Relaxed structures: R-3m RbErO2(0001) on I41/amd YPO4(100)

4 cells of RbErO2(0001) on 1 of YPO4(100), with [1-100] along [001]; the film is strained by +1.5% and +0.2% in the plane and −0.5% along its normal. The learned potential PET-MAD placed the film on the substrate, for up to three pairs of terminations. DFT then relaxed up to 6 Å on each side of the interface, with the rest of the substrate held and the rest of the film rigid, and the same atoms of each slab alone.

The interface (12 Er, 72 O, 12 P, 12 Rb and 12 Y atoms), relaxed in r2SCAN+rVV10:
120
Lattice="6.0219 0 0 0 6.8611 0 0 0 56" pbc="T T F"
O 5.505 0 7.452
O 5.03 3.429 7.452
P 4.497 0 8.574
O 3.492 1.186 8.563
O 1.023 2.244 8.563
P 0.017 3.431 8.573
O 1.021 4.618 8.559
O 3.493 5.674 8.561
Y 1.41 0 8.694
Y 3.103 3.431 8.696
O 5.149 3.432 9.862
O 5.389 6.86 9.862
O 2.481 3.433 10.879
O 2.033 6.859 10.88
P 3.001 0 12.08
Y 6.004 0.001 12.076
O 3.956 1.206 12.081
O 0.559 2.226 12.082
P 1.514 3.431 12.081
Y 4.534 3.432 12.075
O 0.558 4.636 12.084
O 3.958 5.656 12.083
O 2.054 0 13.29
O 2.462 3.431 13.29
O 5.473 0 14.314
O 5.065 3.431 14.314
Y 1.505 0 15.517
P 4.516 0 15.517
O 3.56 1.204 15.517
O 0.956 2.227 15.517
P 0 3.431 15.517
Y 3.011 3.431 15.517
O 0.956 4.634 15.517
O 3.56 5.658 15.517
O 5.473 0 16.721
O 5.065 3.431 16.721
O 2.054 0 17.744
O 2.462 3.431 17.744
Y 0 0 18.948
P 3.011 0 18.948
O 3.967 1.204 18.948
O 0.549 2.227 18.948
P 1.505 3.431 18.948
Y 4.516 3.431 18.948
O 0.549 4.634 18.948
O 3.967 5.658 18.948
O 2.054 0 20.151
O 2.462 3.431 20.151
O 5.473 0 21.175
O 5.065 3.431 21.175
Y 1.52 0 22.388
P 4.525 0 22.387
O 3.567 1.206 22.388
O 0.949 2.224 22.388
Y 2.996 3.43 22.387
P 6.013 3.43 22.387
O 0.949 4.636 22.388
O 3.567 5.655 22.387
O 5.492 -0.001 23.592
O 5.046 3.43 23.591
O 2.387 3.429 24.611
O 2.127 6.86 24.611
Y 4.436 3.429 25.793
Y 0.079 6.86 25.796
O 4.027 1.188 25.902
O 0.486 2.239 25.903
P 1.486 3.429 25.886
O 0.486 4.619 25.904
O 4.028 5.67 25.902
P 3.028 6.859 25.886
O 2.485 3.429 27.024
O 2.029 6.859 27.024
Rb 2.216 1.71 29.636
Rb 2.216 5.143 29.637
O 0.379 1.711 31.542
O 3.273 3.427 31.458
O 0.379 5.142 31.542
O 3.273 6.857 31.459
Er 4.367 1.711 32.525
Er 4.367 5.142 32.525
Er 1.322 3.427 32.659
Er 1.323 6.857 32.659
O 2.364 1.712 33.746
O 5.319 3.427 33.699
O 2.364 5.142 33.746
O 5.319 6.857 33.699
Rb 0.339 1.711 35.813
Rb 3.35 3.427 35.813
Rb 0.339 5.142 35.813
Rb 3.35 6.857 35.813
O 4.352 1.712 37.91
O 1.341 3.427 37.91
O 4.352 5.142 37.91
O 1.341 6.857 37.91
Er 2.347 1.711 39.03
Er 5.358 3.427 39.03
Er 2.347 5.142 39.03
Er 5.358 6.857 39.03
O 0.342 1.711 40.15
O 3.353 3.426 40.15
O 0.342 5.142 40.15
O 3.353 6.857 40.15
Rb 4.354 1.711 42.247
Rb 1.343 3.427 42.247
Rb 4.354 5.142 42.247
Rb 1.343 6.857 42.247
O 2.322 1.709 44.295
O 5.402 3.425 44.346
O 2.322 5.14 44.295
O 5.402 6.855 44.346
Er 3.373 3.424 45.419
Er 3.373 6.855 45.419
Er 0.334 1.709 45.569
Er 0.334 5.14 45.569
O 4.315 1.71 46.56
O 4.315 5.14 46.56
O 1.428 3.425 46.664
O 1.428 6.856 46.664
Rb 2.502 1.71 48.501
Rb 2.502 5.141 48.501

The strained slab of R-3m RbErO2(0001) alone (12 Er, 24 O and 12 Rb atoms), relaxed in r2SCAN+rVV10:
48
Lattice="6.0219 0 0 0 6.8611 0 0 0 32" pbc="T T F"
Rb 2.192 1.709 6.641
Rb 2.192 5.139 6.641
O 3.257 3.425 8.405
O 3.257 6.855 8.405
O 0.379 1.71 8.515
O 0.379 5.14 8.515
Er 4.363 1.71 9.493
Er 4.363 5.14 9.493
Er 1.316 3.425 9.637
Er 1.316 6.855 9.637
O 2.367 1.71 10.714
O 5.308 3.425 10.66
O 2.367 5.14 10.714
O 5.308 6.855 10.66
Rb 0.337 1.71 12.784
Rb 3.348 3.425 12.784
Rb 0.337 5.14 12.784
Rb 3.348 6.856 12.784
O 4.35 1.71 14.882
O 1.339 3.425 14.882
O 4.35 5.141 14.882
O 1.339 6.856 14.882
Er 2.345 1.71 16.001
Er 5.356 3.425 16.001
Er 2.345 5.14 16.001
Er 5.356 6.856 16.001
O 0.34 1.71 17.121
O 3.351 3.425 17.121
O 0.34 5.14 17.121
O 3.351 6.856 17.121
Rb 4.352 1.71 19.218
Rb 1.341 3.425 19.218
Rb 4.352 5.14 19.218
Rb 1.341 6.856 19.218
O 2.32 1.708 21.266
O 5.4 3.423 21.317
O 2.32 5.138 21.266
O 5.4 6.854 21.317
Er 3.371 3.423 22.391
Er 3.371 6.853 22.391
Er 0.332 1.708 22.54
Er 0.332 5.138 22.54
O 4.313 1.708 23.531
O 4.313 5.139 23.531
O 1.426 3.424 23.635
O 1.426 6.854 23.635
Rb 2.5 1.709 25.473
Rb 2.5 5.139 25.473
